Relaxed surfaces of BaHfS3 (P63/mmc)

Miller indices refer to the conventional cell with roughly a = 7.1 Å, c = 18.0 Å. A slab's termination, or an adsorbate's site, needn't be the most stable one. Unless it was free, the lattice is the bulk crystal's, which may come from another functional.

A (10-10) slab (12 Ba, 12 Hf and 36 S atoms), relaxed in r2SCAN with the first 30 atoms held:
60
Lattice="7.0484 0 0 0 17.6422 0 0 0 29.0256" pbc="T T F"
S 1.773 10.271 11.95
S 5.275 10.271 11.95
S 1.773 16.193 11.95
S 5.275 16.193 11.95
S 3.524 1.45 12.961
Ba 0 1.553 12.974
Ba 0 7.269 12.974
S 3.524 7.371 12.961
Hf 0 11.654 12.974
Hf 0 14.81 12.974
S 1.784 4.411 14.004
S 5.264 4.411 14.004
S 1.74 13.232 13.979
S 5.308 13.232 13.979
Hf 3.524 2.833 15.009
Hf 3.524 5.988 15.009
S 0 10.271 15.022
Ba 3.524 10.374 15.009
Ba 3.524 16.09 15.009
S 0 16.193 15.022
S 1.751 1.45 16.032
S 5.297 1.45 16.032
S 1.751 7.371 16.032
S 5.297 7.371 16.032
Hf 0 0 17.043
Ba 0 4.411 17.043
S 3.524 4.411 17.018
Hf 0 8.821 17.043
Ba 0 13.232 17.043
S 3.524 13.232 17.069
S 1.628 4.411 7.992
S 5.421 4.411 7.992
Hf 0 2.878 9.086
Hf 0 5.943 9.086
S 1.78 1.378 9.882
S 5.268 1.378 9.882
S 1.78 7.443 9.882
S 5.268 7.443 9.882
Ba 3.524 4.411 10.496
S 0 4.411 11.03
S 0 13.232 11.017
Hf 3.524 0.097 11.067
Hf 3.524 8.724 11.067
Ba 3.524 13.232 11.445
S 1.759 10.364 17.925
S 5.289 10.364 17.925
S 1.759 16.099 17.925
S 5.289 16.099 17.925
Ba 3.524 1.064 18.743
Ba 3.524 7.758 18.743
S 0 1.387 19.138
S 0 7.434 19.138
Hf 3.524 11.647 19.208
Hf 3.524 14.816 19.208
S 1.747 13.232 20.121
S 5.302 13.232 20.121
Ba 0 10.403 20.551
Ba 0 16.06 20.551
S 3.524 9.967 20.967
S 3.524 16.496 20.967

A (10-10) slab (12 Ba, 12 Hf and 36 S atoms), relaxed in r2SCAN with the first 24 atoms held:
60
Lattice="7.0484 0 0 0 17.6422 0 0 0 27.9827" pbc="T T F"
S 1.773 10.271 11.95
S 5.275 10.271 11.95
S 1.773 16.193 11.95
S 5.275 16.193 11.95
S 3.524 1.45 12.961
Ba 0 1.553 12.974
Ba 0 7.269 12.974
S 3.524 7.371 12.961
Hf 0 11.654 12.974
Hf 0 14.81 12.974
S 1.784 4.411 14.004
S 5.264 4.411 14.004
S 1.74 13.232 13.979
S 5.308 13.232 13.979
Hf 3.524 2.833 15.009
Hf 3.524 5.988 15.009
S 0 10.271 15.022
Ba 3.524 10.374 15.009
Ba 3.524 16.09 15.009
S 0 16.193 15.022
S 1.751 1.45 16.032
S 5.297 1.45 16.032
S 1.751 7.371 16.032
S 5.297 7.371 16.032
S 1.671 4.411 8.065
S 5.377 4.411 8.065
S 3.524 10.683 8.955
S 3.524 15.78 8.955
Hf 0 2.903 9.088
Hf 0 5.919 9.088
Ba 0 10.235 9.363
Ba 0 16.228 9.363
S 1.724 1.299 9.767
S 5.324 1.299 9.767
S 1.724 7.522 9.767
S 5.324 7.522 9.767
Hf 3.524 9.024 10.66
Hf 3.524 17.439 10.66
S 0 13.232 10.838
Ba 3.524 4.411 10.858
S 0 4.411 11.061
Ba 3.524 13.232 11.163
Ba 0 4.411 16.82
S 3.524 13.232 16.922
S 3.524 4.411 17.145
Ba 0 13.232 17.125
Hf 0 0.203 17.323
Hf 0 8.618 17.323
S 1.8 10.12 18.216
S 5.248 10.12 18.216
S 1.8 16.344 18.216
S 5.248 16.344 18.216
Ba 3.524 1.414 18.619
Ba 3.524 7.407 18.619
Hf 3.524 11.724 18.895
Hf 3.524 14.74 18.895
S 0 1.862 19.028
S 0 6.959 19.028
S 1.853 13.232 19.917
S 5.195 13.232 19.917

A (10-11) slab (24 Ba, 24 Hf and 72 S atoms), relaxed in r2SCAN with the first 46 atoms held:
120
Lattice="14.0967 0 0 3.5242 18.6683 0 0 0 27.3371" pbc="T T F"
Hf 3.524 13.33 11.781
Hf 10.573 13.33 11.781
Ba 3.524 2.172 12.226
S 7.048 2.181 12.202
Ba 10.573 2.172 12.226
S 14.097 2.181 12.202
S 1.773 5.301 12.239
S 5.275 5.301 12.239
S 8.822 5.301 12.239
S 12.324 5.301 12.239
S 3.524 8.371 12.232
S 10.573 8.371 12.232
S 5.264 11.511 12.214
S 8.832 11.511 12.214
S 12.313 11.511 12.214
S 15.881 11.511 12.214
Ba 7.048 8.473 12.253
Ba 14.097 8.473 12.253
S 7.048 17.381 13.169
S 14.097 17.381 13.169
Ba 3.524 17.474 13.215
Ba 10.573 17.474 13.215
Hf 3.524 6.34 13.669
Hf 10.573 6.34 13.669
Ba 7.048 13.875 14.122
Ba 14.097 13.875 14.122
S 3.524 13.968 14.168
S 10.573 13.968 14.168
S 1.784 1.17 15.123
S 5.264 1.17 15.123
S 8.832 1.17 15.123
S 12.313 1.17 15.123
Ba 7.048 4.208 15.084
Ba 14.097 4.208 15.084
S 3.524 4.309 15.105
S 10.573 4.309 15.105
S 1.773 7.38 15.098
S 5.275 7.38 15.098
S 8.822 7.38 15.098
S 12.324 7.38 15.098
Ba 3.524 10.508 15.111
S 7.048 10.5 15.135
Ba 10.573 10.508 15.111
S 14.097 10.5 15.135
Hf 7.048 18.019 15.556
Hf 14.097 18.019 15.556
Hf 14.095 8.393 8.215
S 7.018 15.484 8.377
S 14.127 15.548 8.398
Ba 3.516 15.84 8.903
Ba 10.568 15.84 8.883
S 14.535 6.304 9.05
S 12.078 9.044 9.05
S 15.63 9.794 9.131
S 5.117 9.249 9.201
S 7.033 6.379 9.259
S 10.629 12.53 9.327
S 3.568 12.594 9.343
S 1.745 3.107 9.438
S 5.302 3.109 9.406
S 8.792 3.115 9.415
S 12.427 3.176 9.371
S 8.639 9.401 9.372
Ba 10.123 6.395 9.644
Ba 3.875 6.313 9.66
Ba 7.044 12.486 9.685
Hf 14.114 1.395 9.947
Ba 14.1 12.742 9.867
Hf 7.041 1.436 9.977
S 12.278 18.288 10.02
S 8.882 18.246 10.077
S 5.236 18.278 10.054
S 15.897 18.326 10.072
Hf 7.053 16.608 10.497
Hf 14.079 16.676 10.53
Hf 7.043 4.477 10.617
Hf 3.684 10.36 10.642
Hf 10.353 10.353 10.635
Hf 14.106 4.354 10.749
S 8.754 14.933 11.349
S 5.299 15.009 11.406
S 12.325 15.039 11.388
S 15.836 15.024 11.406
S 5.296 16.31 15.949
S 12.322 16.34 15.931
S 15.881 16.325 15.931
S 8.867 16.416 15.988
Hf 14.088 8.327 16.588
Hf 3.744 2.328 16.702
Hf 10.413 2.32 16.695
Hf 7.053 8.204 16.72
Hf 3.542 14.673 16.807
Hf 10.568 14.741 16.84
S 15.82 13.023 17.265
S 5.343 13.061 17.317
S 8.739 13.103 17.26
S 12.385 13.071 17.283
Hf 7.056 11.244 17.36
Hf 14.079 11.285 17.39
Ba 3.521 18.607 17.471
Ba 7.053 0.195 17.652
Ba 3.974 6.286 17.693
Ba 10.221 6.368 17.677
S 5.305 9.566 17.922
S 8.795 9.572 17.931
S 12.351 9.574 17.899
S 10.529 0.087 17.995
S 3.468 0.151 18.011
S 5.457 3.28 17.965
S 15.766 9.505 17.967
S 8.98 3.432 18.136
S 7.064 6.301 18.078
S 12.563 2.887 18.206
S 2.019 3.637 18.288
S 13.659 6.377 18.287
Ba 14.105 15.509 18.434
Ba 7.053 15.509 18.454
S 3.493 15.802 18.939
S 10.603 15.865 18.96
Hf 14.098 4.288 19.122

A (11-26) slab (30 Ba, 30 Hf and 90 S atoms), relaxed in r2SCAN with the first 60 atoms held:
150
Lattice="12.2081 0 0 0 27.5384 0 0 0 26.1058" pbc="T T F"
Hf 6.104 2.945 11.35
S 5.093 5.218 11.341
S 11.197 5.235 11.327
Hf 4.069 7.466 11.267
S 9.169 9.847 11.336
Hf 0 16.714 11.35
S 1.011 18.987 11.341
S 7.115 19.005 11.327
Hf 2.035 21.235 11.267
S 9.143 23.616 11.336
S 1.011 0.655 11.373
S 7.115 0.672 11.358
S 3.065 9.813 11.364
Hf 10.173 12.194 11.433
S 5.093 14.424 11.373
S 11.197 14.441 11.358
S 3.039 23.582 11.364
Hf 8.139 25.963 11.433
Ba 2.035 13.014 12.415
Ba 4.069 26.783 12.415
Ba 2.035 3.94 12.542
S 8.126 3.874 12.463
Ba 0 8.477 12.479
S 6.079 8.477 12.479
S 8.126 13.08 12.494
S 10.186 17.643 12.463
Ba 4.069 17.709 12.542
S 0.025 22.246 12.479
Ba 6.104 22.246 12.479
S 10.186 26.849 12.494
Hf 10.173 4.76 13.525
Hf 8.139 18.529 13.525
Hf 0 0.239 13.608
S 5.093 2.529 13.585
S 11.197 2.512 13.599
S 3.065 7.141 13.593
S 9.169 7.107 13.622
S 5.093 11.735 13.616
S 11.197 11.718 13.63
Hf 6.104 14.008 13.608
S 1.011 16.299 13.585
S 7.115 16.281 13.599
S 3.039 20.91 13.593
S 9.143 20.876 13.622
S 1.011 25.504 13.616
S 7.115 25.487 13.63
Hf 4.069 9.488 13.69
Hf 2.035 23.257 13.69
S 2.022 1.168 14.721
Ba 6.104 5.771 14.736
S 12.183 5.771 14.736
Ba 8.139 10.308 14.673
S 4.082 14.937 14.721
Ba 0 19.54 14.736
S 6.13 19.54 14.736
Ba 10.173 24.077 14.673
Ba 8.139 1.234 14.8
S 2.022 10.374 14.752
Ba 10.173 15.003 14.8
S 4.082 24.143 14.752
S 8.146 9.103 8.069
S 10.166 22.872 8.069
S 9.99 4.873 8.152
S 8.322 18.642 8.152
S 11.809 0.311 8.277
S 6.504 14.08 8.277
S 1.212 3.538 8.542
Ba 4.078 4.754 8.548
S 3.093 12.845 8.47
S 4.892 17.308 8.542
Ba 2.026 18.524 8.548
S 3.011 26.614 8.47
Ba 5.921 0.178 8.609
S 11.674 8.062 8.59
Ba 2.211 9.541 8.593
Ba 0.183 13.948 8.609
S 6.638 21.831 8.59
Ba 3.893 23.31 8.593
S 9.489 12.372 8.939
S 8.823 26.141 8.939
S 6.904 3.267 9.022
S 4.916 7.877 8.98
S 11.408 17.036 9.022
S 1.188 21.646 8.98
Hf 1.668 1.027 9.096
Hf 11.997 5.571 9.091
Hf 10.054 9.939 9.088
Hf 4.436 14.796 9.096
Hf 6.315 19.34 9.091
Hf 8.258 23.708 9.088
Ba 6.442 11.222 9.849
Ba 11.87 24.991 9.849
Ba 9.962 2.246 10.018
Ba 8.35 16.015 10.018
Ba 7.99 6.56 10.155
S 0.048 11.16 10.24
Ba 10.322 20.329 10.155
S 6.056 24.929 10.24
S 3.922 2.027 10.293
S 1.976 6.496 10.263
S 2.182 15.796 10.293
S 4.128 20.265 10.263
Hf 4.101 1.966 15.786
S 9.215 4.332 15.846
S 3.184 4.652 15.786
S 11.108 8.973 15.786
Hf 2.003 15.735 15.786
S 9.097 18.101 15.846
S 2.92 18.421 15.786
S 7.205 22.742 15.786
S 6.951 13.334 15.884
S 0.97 13.597 15.936
S 11.362 27.103 15.884
S 5.134 27.366 15.936
S 4.965 9.006 16.008
S 1.139 22.775 16.008
Hf 10.313 6.603 16.223
Hf 12.186 11.153 16.165
Hf 7.999 20.372 16.223
Hf 6.126 24.922 16.165
Ba 1.796 7.698 16.728
Ba 4.308 21.467 16.728
Ba 3.819 12.12 16.75
Ba 2.285 25.889 16.75
S 6.097 3.28 16.944
S 0.007 17.049 16.944
Ba 12.075 3.065 16.958
Ba 6.237 16.834 16.958
S 8.034 7.581 17.097
S 10.065 12.21 17.098
S 10.278 21.35 17.097
S 8.247 25.979 17.098
Hf 4.216 4.316 17.871
Hf 1.888 18.086 17.871
Hf 6.099 8.474 17.984
S 1.342 10.628 18.008
Hf 7.895 12.715 17.98
Hf 0.005 22.243 17.984
S 4.762 24.397 18.008
Hf 10.417 26.484 17.98
S 11.628 6.037 18.085
S 6.684 19.807 18.085
S 2.976 2.272 18.163
S 3.128 16.041 18.163
S 6.423 10.798 18.737
S 11.889 24.567 18.737
S 4.583 6.658 18.751
S 1.521 20.428 18.751
S 10.664 0.956 19.026
S 7.648 14.725 19.026

A (10-13) slab (18 Ba, 18 Hf and 54 S atoms), relaxed in r2SCAN with the first 34 atoms held:
90
Lattice="7.0484 0 0 3.5242 25.428 0 0 0 28.5347" pbc="T T F"
S 1.773 2.002 12.135
S 5.275 2.002 12.135
S 1.751 10.507 12.165
S 5.297 10.507 12.165
Hf 7.048 12.24 12.507
S 5.297 13.974 12.85
S 8.799 13.974 12.85
S 5.275 22.479 12.879
S 8.822 22.479 12.879
Hf 3.524 15.671 13.135
Ba 3.524 4.784 13.566
S 7.048 4.766 13.584
S 5.264 17.489 13.575
S 8.832 17.489 13.575
Hf 7.048 2.224 13.841
Ba 7.048 8.233 14.213
S 3.524 8.295 14.296
S 3.524 25.218 14.266
Ba 7.048 25.299 14.331
Hf 3.524 22.756 14.625
Ba 7.048 20.214 14.918
S 7.048 11.79 14.954
Ba 3.524 11.852 15.037
S 3.524 20.295 14.984
Hf 3.524 17.86 15.408
S 1.74 2.596 15.675
S 5.308 2.596 15.675
S 3.524 15.319 15.666
Ba 7.048 15.3 15.684
Hf 7.048 4.414 16.114
S 1.773 6.111 16.4
S 5.275 6.111 16.4
S 5.275 23.034 16.37
S 8.822 23.034 16.37
S 3.763 14.648 7.615
S 8.289 17.869 8.242
S 0.932 6.483 8.306
Hf 3.368 16.765 8.451
S 1.646 1.469 8.643
S 5.335 1.5 8.632
S 5.082 18.355 8.764
Hf 7.08 19.881 9.219
S 3.394 9.08 9.304
S 8.794 21.62 9.375
S 5.395 21.699 9.38
Hf 2.835 6.6 9.637
Ba 7.008 9.133 9.735
Ba 6.988 3.849 9.96
Hf 3.49 1.786 10.074
S 3.527 4.339 10.067
Ba 3.453 12.831 10.128
S 7.028 12.797 10.106
Ba 3.499 24.988 10.476
S 3.261 16.101 10.746
Ba 6.925 16.142 10.74
S 7.075 24.76 10.864
Hf 7.064 22.433 11.076
S 5.165 6.994 11.36
Ba 3.603 19.966 11.405
S 7.124 19.568 11.566
S 1.661 7.087 11.696
Hf 3.602 8.773 11.816
Hf 3.518 7.755 16.765
S 5.631 17.798 16.912
S 1.656 9.543 17.16
S 5.176 9.741 17.151
Hf 7.032 11.255 17.3
S 9.054 18.168 17.443
Ba 7.045 0.413 17.523
S 3.529 0.401 17.687
S 1.892 13.141 17.796
S 5.384 13.313 17.932
Hf 7.058 23.157 18.083
Ba 3.514 3.683 18.211
Ba 3.553 21.119 18.463
S 7.049 3.987 18.577
S 7.143 20.75 18.682
Ba 7.02 7.031 18.849
Ba 3.606 16.018 18.802
Hf 6.787 18.33 18.911
S 3.555 7.516 19.274
Hf 7.239 13.59 19.372
Ba 3.398 10.565 19.512
S 5.262 23.846 19.826
S 8.827 23.846 19.84
S 7.477 15.953 19.904
Hf 3.517 0.052 20.055
S 7.196 11.317 20.182
S 4.865 18.497 20.235
S 3.506 2.193 20.924
